Relaxed structures from a DFT study of an N vacancy near the interface of Si3N4 on Si(001)

They can include metastable forms and reference structures, such as a clean host or a free molecule. Learned potentials proposed many of the starting structures, and made any amorphous part.

A periodic cell (H18N71Si163, charge -3), relaxed in r2SCAN:
252
Lattice="11.5491 0 0 0 11.5491 0 0.5542 0.4135 28.1478" pbc="T T T"
N 6.839 3.533 0.003
Si 6.548 8.948 0.034
N 11.378 5.013 0.058
N 6.536 10.637 0.098
H 0.116 5.96 0.275
N 4.021 3.933 0.447
N 4.144 0.212 0.545
Si 9.7 0.454 0.796
Si 9.908 4.551 0.971
Si 9.708 8.464 0.963
Si 2.462 3.46 1.133
Si 5.626 3.8 1.202
Si 2.534 11.519 1.219
Si 2.812 7.728 1.327
Si 5.63 11.414 1.399
Si 5.202 7.828 1.537
Si 9.961 2.37 2.215
Si 2.124 5.668 2.347
Si 9.767 6.389 2.365
Si 5.884 5.805 2.506
Si 9.632 10.206 2.475
Si 5.98 1.92 2.566
Si 2.158 9.641 2.57
Si 2.256 1.804 2.69
Si 5.716 9.676 2.915
Si 8.027 2.164 3.716
Si 0.18 6.053 3.703
Si 0.195 2.146 3.786
Si 7.873 6.048 3.768
Si 0.099 9.881 3.769
Si 3.966 5.778 3.891
Si 7.825 9.847 3.943
Si 4.134 1.937 4.044
Si 3.842 9.731 4.213
Si 0.193 4.107 5.116
Si 7.937 4.078 5.124
Si 0.169 0.223 5.202
Si 7.899 0.27 5.225
Si 0.178 7.923 5.154
Si 7.859 7.889 5.247
Si 4.051 3.93 5.31
Si 3.954 7.704 5.338
Si 4.009 0.122 5.486
Si 9.842 4.055 6.526
Si 9.815 0.181 6.608
Si 2.071 4.024 6.582
Si 6.029 4.036 6.574
Si 2.025 7.838 6.637
Si 5.942 7.844 6.621
Si 9.818 7.859 6.563
Si 2.021 0.191 6.696
Si 6.016 0.189 6.689
Si 9.834 2.149 7.925
Si 9.829 5.948 7.945
Si 2.065 2.143 7.998
Si 5.992 2.148 7.992
Si 2.072 5.924 7.982
Si 5.984 5.932 7.979
Si 2.079 9.764 7.991
Si 5.987 9.766 7.995
Si 9.819 9.773 7.955
Si 4.029 2.148 9.318
Si 7.935 2.155 9.329
Si 4.026 5.949 9.314
Si 7.911 5.95 9.333
Si 4.027 9.77 9.332
Si 11.711 2.145 9.367
Si 11.726 5.93 9.357
Si 7.911 9.749 9.363
Si 11.725 9.747 9.37
Si 4.035 0.183 10.628
Si 7.934 0.197 10.635
Si 11.741 0.174 10.656
Si 4.026 4.062 10.714
Si 7.916 4.063 10.744
Si 4.031 7.841 10.731
Si 11.745 4.057 10.767
Si 7.904 7.822 10.768
Si 11.747 7.82 10.767
Si 5.982 0.21 11.931
Si 2.121 0.215 11.998
Si 9.84 11.703 12.021
Si 2.137 4.081 12.131
Si 5.951 4.076 12.065
Si 9.834 4.07 12.128
Si 5.946 7.82 12.117
Si 9.831 7.781 12.145
Si 2.131 7.826 12.153
Si 5.924 2.106 13.32
Si 6.01 9.861 13.291
Si 2.163 2.115 13.407
Si 9.892 2.086 13.356
Si 9.824 9.769 13.38
Si 2.096 9.856 13.356
Si 2.159 5.933 13.646
Si 5.919 5.908 13.575
Si 9.858 5.911 13.642
Si 7.892 2.014 14.542
Si 4.08 10.007 14.588
Si 7.887 9.735 14.704
Si 11.733 9.82 14.747
Si 11.804 2.127 14.756
Si 4.072 2.169 14.8
Si 7.846 5.843 14.942
Si 4.069 5.914 15.135
Si 11.805 5.908 15.087
Si 7.893 11.719 15.947
Si 4.131 8.21 15.994
Si 4.044 0.258 16.141
Si 7.921 3.737 16.076
Si 11.691 11.754 16.085
Si 7.777 7.864 16.18
Si 11.837 8.007 16.259
Si 11.868 3.858 16.394
Si 4.082 3.774 16.558
H 9.6 9.833 17.163
Si 9.713 0.711 17.321
Si 9.813 3.172 17.332
Si 9.739 8.345 17.331
Si 2.352 8.662 17.404
Si 6.061 11.693 17.39
Si 5.903 8.527 17.496
Si 2.054 11.757 17.456
Si 6.211 3.212 17.621
Si 2.094 3.322 18
N 6.096 10.133 18.201
N 2.143 10.207 18.317
N 6.31 1.541 18.456
N 1.779 1.599 18.549
N 2.733 7.356 18.502
N 5.622 7.4 18.789
N 9.653 3.967 18.899
N 6.621 4.324 18.937
H 6.361 6.709 18.892
H 11.501 7.326 18.865
H 6.837 10.1 18.911
N 4.068 5.084 19.426
Si 4.14 6.787 19.407
Si 1.291 7.214 19.459
N 11.131 9.949 19.506
Si 9.97 11.241 19.458
Si 11.22 4.625 19.568
Si 9.825 8.774 19.634
Si 8.152 4.066 19.682
Si 1.252 10.102 19.834
Si 0.867 1.463 20.053
Si 2.477 4.597 20.142
N 10.744 1.012 20.207
Si 6.404 1.678 20.209
H 10.132 1.822 20.218
Si 5.369 4.284 20.177
N 8.77 10.163 20.174
N 0.646 3.16 20.51
N 1.573 8.61 20.528
N 7.773 2.629 20.654
N 5.071 2.68 20.668
N 1.738 6.13 20.651
N 1.578 11.519 20.838
H 3.958 10.115 20.917
N 9.254 7.805 20.988
H 6.135 8.676 21.006
N 8.323 5.08 21.084
N 4.098 7.121 21.182
N 10.869 5.166 21.293
N 5.979 0.556 21.5
Si 2.491 7.568 21.486
H 6.506 5.746 21.627
Si 8.337 9.252 21.601
N 5.765 5.058 21.681
Si 9.523 6.184 21.684
N 6.611 9.224 21.723
N 3.115 4.322 21.795
Si 11.269 3.592 21.922
N 3.982 10.375 21.903
Si 8.299 3.612 21.98
Si 4.873 1.794 22.137
Si 4.255 5.651 22.184
Si 2.648 11.455 22.227
N 9.817 2.83 22.318
Si 5.687 10.573 22.276
N 3.167 1.553 22.371
H 11.57 8.739 22.456
Si 2.498 3.092 22.817
H 11.026 11.558 22.781
N 0.802 3.043 23.133
N 2.368 8.023 23.07
N 11.274 7.976 23.052
N 8.94 9.553 23.24
N 9.233 6.449 23.423
N 8.01 3.8 23.694
N 8.229 0.951 23.824
N 5.436 2.041 23.797
Si 9.14 2.415 23.832
Si 9.785 8.094 23.828
N 2.088 10.809 23.796
N 10.888 11.515 23.791
N 4.191 5.925 23.897
Si 1.067 7.415 23.924
N 6.048 10.828 23.986
N 1.326 5.772 24.072
H 4.446 7.911 24.18
Si 9.222 11.086 24.166
Si 2.658 9.208 24.257
Si 6.591 0.891 24.417
N 3.045 3.512 24.373
H 0.568 5.25 24.499
Si 8.378 5.318 24.469
N 4.297 8.805 24.64
Si 2.8 5.193 24.727
Si 11.986 2.74 24.77
Si 0.795 11.524 24.754
N 7.016 6.272 24.879
N 10.284 2.497 25.027
Si 4.448 2.788 25.049
Si 5.464 5.628 25
N 1.397 8.419 25.306
Si 5.545 9.759 25.253
N 1.288 1.48 25.486
N 10.086 8.397 25.549
N 5.212 4.13 25.779
N 8.8 10.839 25.841
N 11.943 4.065 25.864
N 9.113 4.871 25.994
N 11.88 10.708 26.131
N 6.571 1.006 26.164
Si 10.304 3.7 26.214
Si 11.659 9.03 26.248
N 3.916 1.711 26.285
N 6.973 8.829 26.253
Si 8.806 9.225 26.343
Si 6.751 7.066 26.425
N 2.791 5.34 26.468
N 4.736 10.564 26.49
N 5.17 6.516 26.554
Si 2.295 1.707 26.906
Si 5.03 0.618 26.975
H 4.031 10.022 26.973
Si 7.992 11.938 27.017
Si 1.4 4.559 27.132
Si 4.419 5.06 27.057
H 10.264 3.242 27.6
Si 8.578 5.075 27.663
N 7.787 6.577 27.658
Si 11.985 11.072 27.812
N 9.028 1.324 27.885
N 2.052 3.171 27.905
H 2.978 8.33 28.044
N 11.593 9.241 28.012
N 2.027 11.879 27.967
H 7.731 2.978 28.102
H 8.367 7.309 28.058
N 8.83 9.004 28.051

A periodic cell (H18N71Si163, charge -1), relaxed in r2SCAN:
252
Lattice="11.5491 0 0 0 11.5491 0 0.5542 0.4135 28.1478" pbc="T T T"
N 6.851 3.52 0.02
Si 6.547 8.94 0.024
N 11.39 5.005 0.08
N 6.543 10.629 0.11
H 0.09 5.973 0.243
N 4.024 3.931 0.458
N 4.148 0.212 0.558
Si 9.705 0.446 0.793
Si 9.912 4.541 0.968
Si 9.708 8.459 0.959
Si 2.468 3.447 1.131
Si 5.63 3.793 1.203
Si 2.539 11.513 1.221
Si 2.811 7.718 1.332
Si 5.637 11.406 1.399
Si 5.208 7.828 1.543
Si 9.962 2.357 2.216
Si 2.122 5.655 2.347
Si 9.765 6.376 2.369
Si 5.881 5.801 2.506
Si 9.63 10.192 2.482
Si 5.985 1.911 2.57
Si 2.164 9.636 2.576
Si 2.263 1.797 2.699
Si 5.717 9.674 2.925
Si 8.03 2.155 3.727
Si 0.181 6.05 3.703
Si 0.199 2.141 3.789
Si 7.871 6.044 3.774
Si 0.1 9.877 3.772
Si 3.966 5.768 3.894
Si 7.825 9.843 3.957
Si 4.143 1.925 4.056
Si 3.844 9.732 4.222
Si 0.186 4.103 5.116
Si 7.931 4.073 5.124
Si 0.171 7.92 5.149
Si 0.169 0.218 5.201
Si 7.896 0.264 5.235
Si 4.052 3.923 5.31
Si 3.957 7.699 5.33
Si 7.856 7.881 5.25
Si 4.011 0.118 5.502
Si 9.834 4.055 6.527
Si 9.816 0.177 6.613
Si 2.068 4.028 6.574
Si 6.026 4.028 6.576
Si 2.027 7.843 6.625
Si 5.94 7.839 6.621
Si 9.816 7.856 6.565
Si 2.019 0.199 6.7
Si 6.018 0.183 6.702
Si 9.824 2.149 7.933
Si 5.989 2.145 8.001
Si 2.048 2.151 8.001
Si 2.065 5.929 7.975
Si 5.981 5.929 7.982
Si 9.825 5.945 7.952
Si 2.077 9.764 7.991
Si 5.988 9.757 8.006
Si 9.82 9.765 7.967
Si 4.017 2.156 9.316
Si 7.926 2.151 9.338
Si 7.907 5.945 9.338
Si 4.019 5.955 9.308
Si 4.025 9.775 9.331
Si 11.699 2.152 9.371
Si 11.725 5.929 9.359
Si 7.912 9.742 9.372
Si 11.729 9.745 9.375
Si 4.024 0.189 10.621
Si 7.929 0.192 10.638
Si 11.733 0.177 10.652
Si 4.013 4.071 10.708
Si 7.909 4.063 10.746
Si 4.027 7.845 10.726
Si 11.735 4.062 10.772
Si 7.905 7.815 10.77
Si 11.746 7.815 10.772
Si 5.972 0.215 11.929
Si 2.113 0.218 11.995
Si 9.836 11.701 12.023
Si 2.13 4.082 12.135
Si 5.937 4.08 12.064
Si 9.826 4.071 12.136
Si 5.942 7.825 12.117
Si 2.132 7.826 12.158
Si 9.83 7.78 12.154
Si 5.916 2.109 13.318
Si 5.999 9.867 13.293
Si 2.157 2.114 13.407
Si 9.887 2.084 13.357
Si 9.818 9.769 13.385
Si 2.086 9.86 13.355
Si 5.912 5.913 13.577
Si 2.157 5.927 13.653
Si 9.85 5.91 13.652
Si 7.885 2.018 14.537
Si 4.068 10.008 14.586
Si 7.878 9.739 14.704
Si 11.724 9.819 14.748
Si 11.8 2.128 14.754
Si 4.068 2.17 14.797
Si 7.838 5.847 14.945
Si 4.068 5.911 15.137
Si 11.802 5.906 15.088
Si 7.887 11.726 15.944
Si 4.122 8.212 15.993
Si 4.04 0.257 16.141
Si 7.915 3.736 16.076
Si 11.684 11.757 16.084
Si 7.769 7.867 16.18
Si 11.829 8.006 16.259
Si 11.862 3.858 16.394
Si 4.075 3.771 16.561
H 9.606 9.83 17.13
Si 9.707 0.71 17.322
Si 9.806 3.176 17.334
Si 9.734 8.345 17.334
Si 2.344 8.657 17.408
Si 6.058 11.696 17.393
Si 5.895 8.527 17.497
Si 2.047 11.757 17.458
Si 6.21 3.21 17.63
Si 2.083 3.324 18.009
N 6.098 10.133 18.192
N 2.135 10.204 18.307
N 6.304 1.542 18.454
N 1.771 1.599 18.543
N 2.722 7.345 18.494
N 5.606 7.395 18.777
N 9.649 3.969 18.896
N 6.618 4.324 18.937
H 6.36 6.727 18.913
H 11.493 7.32 18.862
H 6.827 10.1 18.915
N 4.06 5.075 19.423
Si 4.13 6.779 19.407
Si 1.283 7.208 19.46
N 11.126 9.949 19.497
Si 9.965 11.242 19.466
Si 11.217 4.622 19.573
Si 9.819 8.777 19.639
Si 8.149 4.066 19.685
Si 1.247 10.101 19.834
Si 0.866 1.461 20.058
N 10.742 1.016 20.202
Si 6.403 1.676 20.216
H 10.128 1.824 20.229
Si 5.365 4.282 20.181
Si 2.472 4.592 20.153
N 8.767 10.165 20.178
N 0.652 3.16 20.514
N 1.57 8.607 20.521
N 7.774 2.627 20.653
N 5.069 2.677 20.671
N 1.732 6.126 20.651
N 1.578 11.516 20.834
H 3.958 10.104 20.925
N 9.251 7.804 20.987
H 6.126 8.661 21.025
N 8.322 5.077 21.086
N 4.093 7.117 21.178
N 10.867 5.162 21.291
N 5.979 0.553 21.505
Si 2.487 7.566 21.485
H 6.504 5.747 21.626
Si 8.332 9.251 21.607
N 5.763 5.06 21.68
Si 9.521 6.183 21.685
N 6.608 9.221 21.728
N 3.114 4.32 21.8
Si 11.269 3.591 21.927
N 3.98 10.371 21.909
Si 8.299 3.61 21.982
Si 4.872 1.792 22.142
Si 4.253 5.651 22.188
Si 2.648 11.453 22.229
N 9.817 2.826 22.319
Si 5.685 10.57 22.281
N 3.165 1.551 22.373
H 11.57 8.743 22.466
Si 2.498 3.089 22.823
H 11.025 11.552 22.789
N 0.802 3.041 23.139
N 2.366 8.02 23.069
N 11.273 7.973 23.053
N 8.938 9.55 23.246
N 9.232 6.446 23.424
N 8.011 3.798 23.697
N 8.229 0.948 23.832
N 5.434 2.037 23.804
Si 9.14 2.411 23.835
Si 9.785 8.09 23.83
N 2.086 10.807 23.798
N 10.887 11.511 23.798
N 4.191 5.923 23.903
Si 1.066 7.41 23.925
N 6.046 10.824 23.993
N 1.326 5.768 24.077
H 4.443 7.907 24.193
Si 9.221 11.084 24.17
Si 2.656 9.206 24.256
Si 6.59 0.888 24.422
N 3.044 3.508 24.381
H 0.565 5.246 24.499
Si 8.378 5.317 24.469
Si 2.799 5.19 24.731
N 4.293 8.803 24.65
Si 11.986 2.737 24.776
Si 0.795 11.52 24.757
N 7.017 6.27 24.889
N 10.284 2.494 25.031
Si 5.465 5.626 25.005
Si 4.448 2.786 25.054
N 1.397 8.414 25.308
Si 5.538 9.759 25.258
N 1.286 1.475 25.497
N 10.088 8.39 25.555
N 5.214 4.127 25.788
N 11.944 4.059 25.875
N 8.804 10.835 25.851
N 9.114 4.871 26
N 11.882 10.702 26.136
N 6.572 1.001 26.174
Si 10.303 3.698 26.215
Si 11.66 9.023 26.246
N 3.915 1.711 26.297
N 6.975 8.825 26.273
Si 8.811 9.221 26.347
Si 6.752 7.058 26.434
N 2.792 5.333 26.476
N 4.741 10.559 26.507
N 5.17 6.513 26.564
Si 2.293 1.703 26.91
Si 5.031 0.617 26.979
H 4.01 10.029 26.962
Si 7.993 11.932 27.02
Si 1.402 4.555 27.138
Si 4.42 5.057 27.06
H 10.254 3.238 27.603
Si 8.578 5.068 27.663
N 7.78 6.567 27.678
Si 11.989 11.063 27.811
N 9.021 1.317 27.904
N 2.049 3.166 27.922
N 11.597 9.236 28.02
N 2.026 11.874 27.98
H 7.744 2.965 28.116
H 8.372 7.299 28.06
H 2.981 8.316 28.051
N 8.831 8.993 28.059

A periodic cell (H18N71Si163, net moment 1 μB), relaxed in r2SCAN:
252
Lattice="11.5491 0 0 0 11.5491 0 0.5542 0.4135 28.1478" pbc="T T T"
N 6.863 3.534 0.018
Si 6.568 8.954 0.04
N 11.395 5.018 0.083
N 6.557 10.643 0.121
H 0.105 5.98 0.268
N 4.036 3.943 0.479
N 4.159 0.219 0.574
Si 9.719 0.454 0.81
Si 9.919 4.544 0.966
Si 9.723 8.472 0.966
Si 2.475 3.457 1.14
Si 5.647 3.799 1.21
Si 2.544 11.521 1.223
Si 2.812 7.72 1.319
Si 5.645 11.411 1.416
Si 5.21 7.829 1.535
Si 9.966 2.365 2.22
Si 2.119 5.658 2.338
Si 9.762 6.379 2.363
Si 5.883 5.805 2.505
Si 9.631 10.198 2.489
Si 5.991 1.915 2.574
Si 2.158 9.635 2.563
Si 2.26 1.8 2.698
Si 5.713 9.669 2.927
Si 8.031 2.154 3.725
Si 0.176 6.043 3.692
Si 0.198 2.139 3.789
Si 7.869 6.042 3.768
Si 0.099 9.873 3.766
Si 3.96 5.762 3.883
Si 7.82 9.837 3.953
Si 4.139 1.923 4.05
Si 3.832 9.725 4.213
Si 0.175 4.099 5.109
Si 7.92 4.07 5.116
Si 0.16 7.91 5.135
Si 0.159 0.213 5.192
Si 7.884 0.259 5.225
Si 7.844 7.875 5.241
Si 4.036 3.918 5.3
Si 3.938 7.69 5.315
Si 3.995 0.112 5.489
Si 9.819 4.043 6.514
Si 9.803 7.841 6.546
Si 9.801 0.164 6.596
Si 2.052 4.018 6.566
Si 6.009 4.019 6.562
Si 2.009 7.828 6.611
Si 5.919 7.825 6.599
Si 2.004 0.189 6.689
Si 6.001 0.172 6.684
Si 9.799 2.133 7.913
Si 9.804 5.932 7.932
Si 9.798 9.748 7.94
Si 2.024 2.138 7.99
Si 5.963 2.132 7.982
Si 2.041 5.916 7.965
Si 5.955 5.918 7.963
Si 2.05 9.749 7.971
Si 5.959 9.741 7.976
Si 3.993 2.137 9.3
Si 7.897 2.127 9.315
Si 3.995 5.941 9.292
Si 7.882 5.928 9.309
Si 11.694 5.911 9.342
Si 7.883 9.713 9.329
Si 11.698 9.725 9.35
Si 3.998 9.755 9.302
Si 11.667 2.13 9.353
Si 3.989 0.162 10.595
Si 7.887 11.701 10.592
Si 11.687 11.7 10.628
Si 7.875 4.044 10.711
Si 11.692 4.038 10.749
Si 3.985 4.053 10.688
Si 3.996 7.833 10.703
Si 7.87 7.797 10.736
Si 11.704 7.799 10.748
Si 5.941 11.711 11.892
Si 2.069 0.185 11.959
Si 5.913 4.056 12.037
Si 9.777 11.652 11.984
Si 9.777 4.044 12.11
Si 2.089 4.058 12.097
Si 2.091 7.815 12.123
Si 5.914 7.805 12.085
Si 9.783 7.764 12.126
Si 9.795 2.035 13.299
Si 5.895 2.062 13.254
Si 2.034 9.839 13.336
Si 5.968 9.83 13.282
Si 2.108 2.082 13.356
Si 9.763 9.739 13.377
Si 5.882 5.897 13.542
Si 2.105 5.911 13.598
Si 9.785 5.892 13.613
Si 7.822 1.968 14.532
Si 4.024 9.951 14.554
Si 4.045 2.097 14.703
Si 11.714 2.056 14.653
Si 7.834 9.713 14.72
Si 11.67 9.797 14.737
Si 7.788 5.843 14.938
Si 11.742 5.915 15.017
Si 4.015 5.891 15.064
Si 7.807 3.716 16.041
Si 4.047 8.159 15.972
Si 7.85 11.694 15.978
Si 11.637 11.744 16.066
Si 4.036 11.756 16.081
Si 11.715 3.82 16.205
Si 7.72 7.848 16.215
Si 11.76 7.984 16.252
Si 4.05 3.733 16.401
H 9.593 9.864 17.098
Si 9.679 0.733 17.339
Si 9.709 3.196 17.273
Si 9.691 8.386 17.358
Si 2.27 8.6 17.395
Si 6.007 11.636 17.412
Si 2.052 11.714 17.368
Si 5.795 8.447 17.494
Si 2.01 3.208 17.561
Si 6.11 3.167 17.618
N 6.007 10.058 18.21
N 2.14 10.184 18.257
N 1.854 1.618 18.412
N 6.229 1.511 18.463
N 2.571 7.296 18.521
N 5.435 7.226 18.687
N 9.532 4.085 18.811
N 6.444 4.31 18.929
H 6.209 6.597 18.877
H 6.735 10.023 18.932
H 11.375 7.462 19.062
Si 11.028 4.87 19.408
Si 3.965 6.673 19.389
N 3.744 4.928 19.484
N 11.175 10.053 19.522
Si 10.048 11.369 19.514
Si 8.019 4.124 19.647
Si 1.2 7.281 19.576
Si 9.859 8.885 19.656
Si 1.308 10.17 19.811
Si 1.07 1.558 19.985
H 10.319 2.014 19.994
N 10.918 1.201 20.099
Si 6.375 1.676 20.226
Si 5.185 4.222 20.181
N 8.848 10.287 20.253
N 1.008 3.306 20.5
Si 2.301 4.657 20.518
N 7.745 2.672 20.611
N 1.611 8.7 20.558
N 5.011 2.629 20.7
N 1.637 6.228 20.807
N 1.698 11.6 20.777
H 4.017 10.197 20.914
N 8.276 5.133 21.043
N 9.267 7.87 20.975
H 6.147 8.65 21.082
N 10.816 5.179 21.181
N 4.066 7.096 21.155
N 6.019 0.573 21.548
H 6.502 5.671 21.497
Si 2.512 7.656 21.529
N 5.702 5.06 21.605
Si 8.369 9.313 21.627
Si 9.485 6.236 21.654
N 6.644 9.255 21.733
Si 8.335 3.643 21.925
Si 11.337 3.645 21.857
N 4.013 10.395 21.916
N 3.122 4.39 21.985
Si 4.898 1.79 22.202
N 9.873 2.878 22.243
Si 4.284 5.707 22.248
Si 2.684 11.478 22.247
Si 5.717 10.588 22.312
N 3.193 1.568 22.463
H 11.607 8.794 22.514
H 11.054 11.544 22.789
Si 2.529 3.091 22.931
N 0.818 3.086 23.123
N 11.308 7.998 23.066
N 2.41 8.051 23.114
N 8.968 9.578 23.263
N 9.245 6.474 23.396
N 8.058 3.826 23.636
N 8.26 0.979 23.82
N 5.47 2.076 23.841
Si 9.183 2.437 23.779
Si 9.813 8.116 23.835
N 2.095 10.822 23.797
N 10.909 11.54 23.796
N 4.235 5.961 23.951
Si 1.096 7.439 23.953
N 6.078 10.851 24.017
N 1.352 5.799 24.114
H 4.46 7.923 24.241
Si 9.245 11.113 24.182
Si 2.683 9.239 24.3
Si 6.627 0.917 24.444
N 3.053 3.529 24.476
Si 8.401 5.335 24.452
H 0.601 5.286 24.57
N 4.323 8.834 24.67
Si 12.002 2.769 24.77
Si 2.829 5.228 24.774
Si 0.809 11.544 24.765
N 7.047 6.287 24.895
N 10.305 2.531 24.991
Si 5.502 5.645 25.05
Si 4.478 2.806 25.108
N 1.422 8.445 25.335
Si 5.576 9.779 25.283
N 1.304 1.501 25.485
N 10.107 8.409 25.56
N 5.24 4.151 25.828
N 11.959 4.081 25.879
N 8.821 10.861 25.856
N 9.123 4.879 25.981
N 11.888 10.729 26.142
N 6.597 1.024 26.192
Si 10.314 3.712 26.202
N 3.938 1.714 26.318
N 7.001 8.845 26.273
Si 11.675 9.049 26.262
Si 6.791 7.081 26.447
Si 8.831 9.244 26.352
N 2.811 5.38 26.513
N 4.768 10.573 26.525
N 5.211 6.536 26.595
Si 2.309 1.72 26.913
Si 8.013 0.401 27.039
Si 5.056 0.627 27.003
H 4.056 10.031 26.996
Si 1.417 4.575 27.149
Si 4.439 5.09 27.097
H 10.249 3.222 27.576
Si 8.596 5.073 27.657
N 7.825 6.585 27.68
Si 12 11.084 27.822
N 9.043 1.332 27.916
N 2.067 3.182 27.917
H 2.986 8.315 28.036
N 11.612 9.257 28.027
N 2.038 11.89 27.975
H 7.754 2.979 28.114
H 8.421 7.309 28.068
N 8.851 9.016 28.061
